Relaxed structures: C2/c Y2SiO5(10-1) on P63/mmc InGaO3(10-10)

1 cell of Y2SiO5(10-1) on 2 of InGaO3(10-10), with [010] along [1-210]; the film is strained by −0.9% and −3.7% in the plane and +1.6% along its normal. The learned potential PET-MAD placed the film on the substrate, for up to three pairs of terminations. DFT then relaxed up to 6 Å on each side of the interface, with the rest of the substrate held and the rest of the film rigid, and the same atoms of each slab alone.

The strained slab of C2/c Y2SiO5(10-1) alone (80 O, 16 Si and 32 Y atoms), relaxed in r2SCAN+rVV10:
128
Lattice="6.643 0 0 0 12.0271 0 0 0 33.6" pbc="T T F"
O 2.177 2.045 6.814
O 5.008 8.059 6.833
O 3.636 5.653 6.907
O 3.545 11.668 6.916
Si 2.599 0.73 7.646
Y 3.469 3.611 7.567
Y 3.702 9.623 7.57
O 5.567 3.096 7.746
Si 4.569 6.741 7.653
O 1.602 9.114 7.745
Y 5.868 1.062 8.343
Y 1.287 7.081 8.344
O 1.289 0.096 8.412
O 5.873 6.106 8.429
O 3.616 1.356 8.807
O 3.541 7.367 8.804
O 1.663 4.891 9.04
O 5.505 10.901 9.046
Y 6.182 4.144 9.577
Y 0.989 10.164 9.575
O 3.952 4.002 9.828
O 3.215 10.015 9.827
O 5.972 1.999 10.326
O 1.189 8.018 10.325
Si 2.529 4.561 10.385
Si 4.636 10.573 10.39
Y 3.644 1.853 10.952
Y 3.518 7.864 10.95
O 1.834 3.267 11.061
O 5.324 9.279 11.07
O 2.726 5.773 11.392
O 4.435 11.788 11.392
O 6.176 4.459 11.932
O 0.986 10.473 11.931
O 2 0.891 12.28
O 5.161 6.904 12.28
Y 0.215 2.336 12.414
Y 0.304 8.346 12.413
O 4.594 2.075 12.884
O 2.57 8.087 12.884
Si 5.845 5.617 13.001
Si 1.316 11.63 13.001
Y 2.796 5.975 13.608
Y 4.368 11.988 13.607
O 6.622 0.21 13.712
O 0.541 6.224 13.709
O 4.838 5.168 14.191
O 2.327 11.18 14.189
O 2.329 3.89 14.272
O 4.835 9.901 14.269
O 6.625 2.83 14.747
O 0.539 8.843 14.746
Y 2.796 9.093 14.849
Y 4.368 3.08 14.85
Si 1.319 3.438 15.459
Si 5.844 9.451 15.456
O 4.594 0.967 15.572
O 2.569 6.98 15.572
Y 0.217 0.704 16.042
Y 0.303 6.72 16.043
O 1.991 2.159 16.189
O 5.172 8.173 16.187
O 0.957 4.595 16.506
O 6.204 10.608 16.504
O 4.28 3.381 17.102
O 2.88 9.396 17.101
O 5.31 5.818 17.42
O 1.851 11.83 17.419
Y 3.626 1.255 17.561
Y 3.537 7.271 17.563
O 5.892 0.996 18.033
O 1.272 7.011 18.033
Si 4.638 4.539 18.15
Si 2.523 10.553 18.149
Y 1.046 4.896 18.756
Y 6.117 10.91 18.757
O 3.3 5.145 18.86
O 3.863 11.16 18.858
O 5.648 4.089 19.338
O 1.516 10.104 19.34
O 1.513 2.81 19.418
O 5.65 8.825 19.421
O 3.861 1.752 19.895
O 3.303 7.766 19.896
Y 6.117 2.002 19.998
Y 1.046 8.016 19.999
Si 2.523 2.359 20.605
Si 4.641 8.373 20.608
O 1.272 5.902 20.72
O 5.891 11.916 20.721
Y 3.538 5.64 21.191
Y 3.625 11.655 21.192
O 1.85 1.082 21.336
O 5.312 7.095 21.338
O 2.863 3.515 21.672
O 4.3 9.528 21.675
O 6.053 2.206 22.207
O 1.113 8.217 22.208
O 5.159 4.71 22.536
O 2 10.725 22.533
Y 0.2 0.115 22.657
Y 0.32 6.126 22.656
Si 5.85 3.416 23.212
Si 1.314 9.43 23.209
O 2.65 5.974 23.28
O 4.513 11.985 23.281
O 0.626 3.971 23.778
O 6.538 9.983 23.776
Y 2.857 3.82 24.03
Y 4.31 9.829 24.033
O 4.983 3.087 24.556
O 2.181 9.104 24.554
O 0.233 0.61 24.802
O 0.282 6.622 24.8
O 2.556 1.866 25.209
O 4.606 7.877 25.224
Y 4.618 0.894 25.258
Y 2.54 6.912 25.257
O 2.244 4.874 25.864
O 4.925 10.882 25.864
Si 1.243 1.236 25.973
Y 0.142 4.366 26.027
Si 5.924 7.248 25.979
Y 0.389 10.379 26.022
O 0.287 2.319 26.701
O 0.246 8.332 26.697
O 5.513 5.934 26.816
O 1.667 11.947 26.802

The interface (28 Ga, 28 In, 164 O, 16 Si and 32 Y atoms), relaxed in r2SCAN+rVV10:
268
Lattice="6.643 0 0 0 12.0271 0 0 0 56" pbc="T T F"
O 1.665 1.183 7.377
O 4.986 1.183 7.377
O 1.665 4.82 7.37
O 4.987 4.82 7.37
Ga 1.663 3.003 7.72
Ga 4.985 3.003 7.72
In 0.003 0.187 8.416
In 3.324 0.187 8.416
In 0.003 5.812 8.414
In 3.325 5.812 8.414
O -0.001 9.025 8.508
O 3.321 9.025 8.508
O 0.002 3.008 8.607
O 3.324 3.008 8.607
O 1.663 6.902 9.239
O 4.984 6.902 9.239
O 1.664 11.135 9.246
O 4.985 11.135 9.246
Ga 1.66 9.018 9.262
Ga 4.982 9.018 9.262
O 0.002 1.067 10.418
O 3.323 1.067 10.418
O 0.001 4.945 10.417
O 3.323 4.945 10.417
Ga 0 3.006 10.496
Ga 3.322 3.006 10.496
O 1.66 9.018 11.232
O 4.981 9.018 11.232
In 1.662 6.059 11.287
In 4.983 6.059 11.287
In 1.662 11.98 11.288
In 4.983 11.98 11.288
O 1.661 3.007 11.351
O 4.983 3.007 11.351
O 0.001 7.069 12.248
O 3.322 7.069 12.248
Ga 0 9.019 12.215
Ga 3.321 9.019 12.215
O 0.001 10.968 12.249
O 3.322 10.968 12.249
O 1.661 1.052 13.216
O 4.982 1.052 13.216
Ga 1.661 3.007 13.216
Ga 4.982 3.007 13.216
O 1.661 4.962 13.216
O 4.982 4.962 13.216
In 0 0 14.174
In 3.322 0 14.174
O 0 3.007 14.174
O 3.322 3.007 14.174
In 0 6.014 14.174
In 3.322 6.014 14.174
O 0 9.02 14.174
O 3.322 9.02 14.174
O 1.661 7.065 15.133
O 4.982 7.065 15.133
Ga 1.661 9.02 15.133
Ga 4.982 9.02 15.133
O 1.661 10.976 15.133
O 4.982 10.976 15.133
O 0 1.052 16.092
O 3.322 1.052 16.092
Ga 0 3.007 16.092
Ga 3.322 3.007 16.092
O 0 4.962 16.092
O 3.322 4.962 16.092
In 1.661 0 17.051
In 4.982 0 17.051
O 1.661 3.007 17.051
O 4.982 3.007 17.051
In 1.661 6.014 17.051
In 4.982 6.014 17.051
O 1.661 9.02 17.051
O 4.982 9.02 17.051
O 0 7.065 18.01
O 3.322 7.065 18.01
Ga 0 9.02 18.01
Ga 3.322 9.02 18.01
O 0 10.976 18.01
O 3.322 10.976 18.01
O 1.661 1.052 18.969
O 4.982 1.052 18.969
Ga 1.661 3.007 18.969
Ga 4.982 3.007 18.969
O 1.661 4.962 18.969
O 4.982 4.962 18.969
In 0 0 19.927
In 3.322 0 19.927
O 0 3.007 19.927
O 3.322 3.007 19.927
In 0 6.014 19.927
In 3.322 6.014 19.927
O 0 9.02 19.927
O 3.322 9.02 19.927
O 1.661 7.065 20.886
O 4.982 7.065 20.886
Ga 1.661 9.02 20.886
Ga 4.982 9.02 20.886
O 1.661 10.976 20.886
O 4.982 10.976 20.886
O 3.306 1.081 21.828
O 0.011 4.939 21.846
O 0.018 1.081 21.864
Ga 0.011 3.008 21.917
Ga 3.314 3.008 21.892
O 3.313 4.956 21.851
O 4.985 8.997 22.741
In 1.672 0.041 22.814
In 4.974 0.057 22.788
In 1.656 5.947 22.816
In 4.986 5.932 22.807
O 1.631 9.006 22.778
O 4.967 3.035 22.879
O 1.684 3.067 22.951
Ga 3.331 9.005 23.583
Ga 6.598 9.068 23.634
O 3.325 10.944 23.6
O 3.314 7.042 23.733
O 0.003 7.058 23.663
O 0 11.016 23.755
O 4.81 0.98 24.732
O 1.837 0.954 24.815
O 5.028 4.994 24.831
Ga 4.947 2.979 24.871
Ga 1.702 2.98 24.956
O 1.61 5.067 24.965
O 3.362 9.161 25.439
O 6.508 8.891 25.507
O 6.634 2.61 25.554
In 6.63 0.225 25.658
In 3.331 6.098 25.685
In 6.619 6.31 25.666
In 3.367 11.713 25.66
O 3.346 3.065 25.928
Ga 1.609 9.178 26.111
Ga 4.909 9.076 26.59
O 1.574 10.926 26.615
O 4.921 7.058 26.679
O 1.692 7.368 26.68
O 5.139 11.032 26.664
O 3.756 9.178 28.099
O 1.295 3.35 28.166
O 5.444 2.258 28.499
Y 3.257 2.5 28.455
O 6.218 8.416 28.784
Y 1.805 8.19 28.871
Si 0.162 2.868 29.189
O 3.351 0.554 29.271
Si 4.754 8.862 29.362
O 1.46 6.322 29.605
Y 5.488 0.216 29.843
Y 5.921 6.162 29.982
O 4.071 7.557 30.047
O 0.648 1.57 30.066
O 6.359 4.031 30.247
O 4.848 10.115 30.337
O 3.104 2.838 30.758
O 1.754 8.742 31.002
O 0.639 11.182 31.131
Y 2.359 0.707 31.243
O 4.197 5.231 31.32
Y 2.436 6.648 31.546
O 4.631 0.392 31.835
Si 3.452 3.904 31.902
O 0.093 6.388 31.93
Si 1.281 9.947 31.956
Y 6.471 4.226 32.544
O 2.112 4.5 32.641
Y 4.827 10.288 32.563
O 2.586 10.558 32.716
O 4.425 3.38 33.091
O 0.229 9.448 33.095
O 4.357 8.146 33.198
O 0.272 2.171 33.262
O 2.617 1.096 33.704
Y 4.866 1.345 33.824
O 2.04 7.083 33.797
Y 6.436 7.369 33.845
Si 1.287 1.688 34.431
Si 3.405 7.702 34.434
O 0.036 5.23 34.546
O 4.654 11.244 34.547
Y 2.302 4.968 35.017
Y 2.389 10.983 35.018
O 0.614 0.41 35.162
O 4.076 6.423 35.164
O 1.647 2.844 35.479
O 3.043 8.859 35.48
O 4.966 1.633 36.075
O 6.366 7.645 36.076
O 3.936 4.067 36.393
O 0.752 10.081 36.395
Y 5.712 5.519 36.536
Y 5.622 11.535 36.537
O 1.334 5.26 37.007
O 3.358 11.275 37.008
Si 4.609 2.789 37.124
Si 0.08 8.802 37.124
Y 1.56 3.147 37.731
Y 3.132 9.16 37.731
O 5.948 3.397 37.833
O 5.386 9.409 37.835
O 3.601 2.341 38.315
O 1.091 8.353 38.312
O 1.093 1.062 38.395
O 3.598 7.074 38.392
O 5.389 0.003 38.871
O 5.946 6.016 38.87
Y 3.132 0.253 38.974
Y 1.559 6.265 38.973
Si 0.083 0.61 39.582
Si 4.608 6.623 39.58
O 1.333 4.153 39.696
O 3.358 10.166 39.695
Y 5.71 3.892 40.166
Y 5.624 9.903 40.166
O 3.936 5.346 40.31
O 0.755 11.359 40.313
O 6.364 1.767 40.629
O 4.968 7.78 40.627
O 3.045 0.554 41.225
O 1.644 6.568 41.224
O 4.074 2.99 41.543
O 0.615 9.003 41.542
Y 2.301 4.444 41.686
Y 2.39 10.454 41.685
O 0.036 4.183 42.157
O 4.655 10.195 42.156
Si 3.402 1.711 42.273
Si 1.287 7.725 42.273
Y 6.453 2.069 42.88
Y 4.881 8.083 42.88
O 2.064 2.318 42.984
O 2.627 8.332 42.981
O 4.387 1.252 43.479
O 0.304 7.267 43.481
O 4.45 6.003 43.58
O 0.238 12.016 43.581
O 2.108 4.884 44.014
O 2.581 10.898 44.015
Y 6.495 5.181 44.191
Y 4.838 11.194 44.192
Si 3.44 5.481 44.732
Si 1.248 11.493 44.732
O 0.099 3.028 44.825
O 4.59 9.042 44.825
Y 2.418 2.721 45.316
Y 2.273 8.736 45.316
O 4.155 4.21 45.437
O 0.534 10.22 45.433
O 1.672 0.594 45.792
O 3.014 6.609 45.79
O 6.404 5.357 46.483
O 4.937 11.37 46.486
O 4.062 1.84 46.659
O 0.63 7.855 46.672
Y 5.898 3.193 46.773
Y 5.434 9.205 46.774
O 1.415 2.923 47.263
O 3.275 8.937 47.263
Si 4.608 0.554 47.533
Si 0.08 6.565 47.536
Y 1.586 0.973 47.936
Y 3.097 6.984 47.934
O 6.038 1.132 48.109
O 5.288 7.137 48.106
O 3.483 0.182 48.615
O 1.201 6.189 48.621

The strained slab of C2/c Y2SiO5(10-1) alone (80 O, 16 Si and 32 Y atoms), relaxed in r2SCAN+rVV10:
128
Lattice="6.643 0 0 0 12.0271 0 0 0 33.6" pbc="T T F"
O 1.203 3.225 6.536
O 3.478 9.236 6.537
O 5.286 2.293 7.055
O 6.037 8.306 7.055
Y 3.091 2.422 7.217
Y 1.589 8.436 7.217
Si 0.078 2.866 7.625
Si 4.603 8.879 7.626
O 3.264 0.482 7.911
O 1.418 6.496 7.912
Y 5.427 0.232 8.396
Y 5.897 6.246 8.396
O 0.627 1.583 8.501
O 4.056 7.596 8.504
O 6.403 4.084 8.664
O 4.921 10.098 8.664
O 3.029 2.812 9.365
O 1.652 8.826 9.365
O 4.157 5.223 9.723
O 0.525 11.236 9.719
Y 2.266 0.698 9.859
Y 2.415 6.712 9.861
O 4.58 0.388 10.343
O 0.101 6.402 10.344
Si 3.444 3.947 10.424
Si 1.235 9.96 10.423
Y 6.492 4.249 10.963
Y 4.829 10.262 10.963
O 2.106 4.543 11.134
O 2.573 10.557 11.135
O 4.45 3.422 11.58
O 0.228 9.436 11.577
O 0.306 2.152 11.66
O 4.373 8.165 11.662
O 2.63 1.092 12.193
O 2.049 7.106 12.194
Y 4.881 1.346 12.29
Y 6.442 7.36 12.29
Si 1.281 1.69 12.875
Si 3.398 7.704 12.878
O 0.03 5.233 12.99
O 4.648 11.246 12.991
Y 2.296 4.97 13.461
Y 2.383 10.986 13.461
O 0.608 0.412 13.605
O 4.07 6.425 13.608
O 1.641 2.847 13.922
O 3.037 8.861 13.924
O 4.96 1.635 14.519
O 6.36 7.647 14.52
O 3.93 4.069 14.837
O 0.746 10.084 14.838
Y 5.705 5.521 14.98
Y 5.616 11.537 14.981
O 1.328 5.262 15.451
O 3.351 11.277 15.452
Si 4.603 2.792 15.568
Si 0.074 8.805 15.568
Y 1.554 3.149 16.175
Y 3.126 9.162 16.174
O 5.942 3.399 16.276
O 5.38 9.411 16.279
O 1.087 1.064 16.839
O 3.595 2.343 16.758
O 3.592 7.076 16.836
O 1.085 8.355 16.756
O 5.383 0.005 17.315
O 5.94 6.018 17.314
Y 3.126 0.255 17.417
Y 1.553 6.268 17.416
Si 0.077 0.612 18.026
Si 4.602 6.625 18.023
O 1.327 4.155 18.14
O 3.352 10.168 18.139
Y 5.704 3.894 18.61
Y 5.618 9.906 18.61
O 3.93 5.348 18.754
O 0.749 11.361 18.757
O 6.358 1.769 19.073
O 4.962 7.782 19.071
O 3.038 0.556 19.669
O 1.638 6.57 19.668
O 4.067 2.992 19.987
O 0.608 9.005 19.986
Y 2.295 4.446 20.13
Y 2.384 10.457 20.128
O 0.03 4.186 20.6
O 4.649 10.198 20.6
Si 3.396 1.713 20.717
Si 1.281 7.728 20.716
Y 6.447 2.071 21.323
Y 4.875 8.085 21.324
O 2.058 2.32 21.427
O 2.62 8.335 21.425
O 4.381 1.254 21.923
O 0.298 7.269 21.924
O 4.444 6.006 22.024
O 0.232 12.018 22.025
O 2.102 4.886 22.457
O 2.575 10.9 22.459
Y 6.489 5.183 22.635
Y 4.832 11.197 22.636
Si 3.434 5.483 23.176
Si 1.242 11.495 23.176
O 0.093 3.03 23.269
O 4.584 9.044 23.269
Y 2.412 2.724 23.76
Y 2.267 8.739 23.759
O 4.149 4.212 23.881
O 0.528 10.222 23.877
O 1.666 0.596 24.236
O 3.008 6.611 24.234
O 6.398 5.359 24.927
O 4.931 11.373 24.93
O 4.056 1.842 25.102
O 0.624 7.858 25.116
Y 5.892 3.196 25.217
Y 5.428 9.207 25.218
O 1.409 2.925 25.707
O 3.269 8.939 25.707
Si 4.602 0.557 25.976
Si 0.073 6.567 25.979
Y 1.579 0.975 26.38
Y 3.091 6.987 26.378
O 5.282 7.139 26.55
O 6.032 1.134 26.553
O 3.477 0.184 27.059
O 1.195 6.192 27.065
